Relaxed crystal structures

CaCO3 (Ama2), relaxed in r2SCAN:
{"group": "Ama2", "cell": {"a": 8.508, "b": 6.365, "c": 4.524}, "sites": [["Ca", "4a", 0, 0, 0], ["C", "4b", 0.25, 0.1438, 0.4381], ["O", "4b", 0.25, 0.1067, 0.1596], ["O", "8c", 0.117, 0.1647, 0.5712]]}

BaSiO3 (Cmc21), relaxed in r2SCAN:
{"group": "Cmc2_1", "cell": {"a": 5.692, "b": 12.316, "c": 4.6}, "sites": [["Ba", "4a", 0, 0.3424, 0.25], ["Si", "4a", 0, 0.0772, 0.1876], ["O", "4a", 0, 0.0452, 0.836], ["O", "8b", 0.2345, 0.145, 0.2521]]}

RaSiO3 (Cmc21), relaxed in r2SCAN:
{"group": "Cmc2_1", "cell": {"a": 5.812, "b": 12.442, "c": 4.703}, "sites": [["Ra", "4a", 0, 0.3462, 0.25], ["Si", "4a", 0, 0.0762, 0.1911], ["O", "4a", 0, 0.0431, 0.8475], ["O", "8b", 0.2304, 0.1431, 0.2525]]}

CaCO3 (P6322), relaxed in r2SCAN:
{"group": "P6_322", "cell": {"a": 4.959, "c": 5.833}, "sites": [["Ca", "2c", "1/3", "2/3", 0.25], ["C", "2a", 0, 0, 0], ["O", "6g", 0.2594, 0, 0]]}

RaCO3 (R3m), relaxed in r2SCAN:
{"group": "R3m", "cell": {"a": 5.468, "c": 9.443}, "sites": [["Ra", "3a", 0, 0, 0], ["C", "3a", 0, 0, 0.4447], ["O", "9b", 0.1362, 0.8638, 0.4424]]}

CaCO3 (R32), relaxed in r2SCAN:
{"group": "R32", "cell": {"a": 4.931, "c": 8.856}, "sites": [["Ca", "3a", 0, 0, 0], ["C", "3b", 0, 0, 0.5], ["O", "9e", 0.2608, 0, 0.5]]}

BaCO3 (R32), relaxed in r2SCAN:
{"group": "R32", "cell": {"a": 5.363, "c": 10.238}, "sites": [["Ba", "3a", 0, 0, 0], ["C", "3b", 0, 0, 0.5], ["O", "9e", 0.2402, 0, 0.5]]}

CaCO3 (R32), relaxed in PBEsol:
{"group": "R32", "cell": {"a": 4.925, "c": 8.795}, "sites": [["Ca", "3a", 0, 0, 0], ["C", "3b", 0, 0, 0.5], ["O", "9e", 0.2619, 0, 0.5]]}

CaCO3 (P1), relaxed in r2SCAN:
{"group": "P1", "cell": {"a": 3.943, "b": 4.96, "c": 6.346, "alpha": 91.6, "beta": 107.15, "gamma": 90.05}, "sites": [["Ca", "1a", 0.1787, 0, 0.2691], ["Ca", "1a", 0.8234, 0.4828, 0.7297], ["C", "1a", 0.2354, 0.9639, 0.7446], ["C", "1a", 0.7537, 0.4861, 0.2376], ["O", "1a", 0.0627, 0.9205, 0.8825], ["O", "1a", 0.9334, 0.4188, 0.1063], ["O", "1a", 0.3194, 0.2041, 0.7082], ["O", "1a", 0.6668, 0.7316, 0.2573], ["O", "1a", 0.3016, 0.7628, 0.6287], ["O", "1a", 0.6813, 0.3017, 0.3587]]}

MgCO3 (R32), relaxed in r2SCAN:
{"group": "R32", "cell": {"a": 4.585, "c": 7.97}, "sites": [["Mg", "3a", 0, 0, 0], ["C", "3b", 0, 0, 0.5], ["O", "9e", 0.2799, 0, 0.5]]}
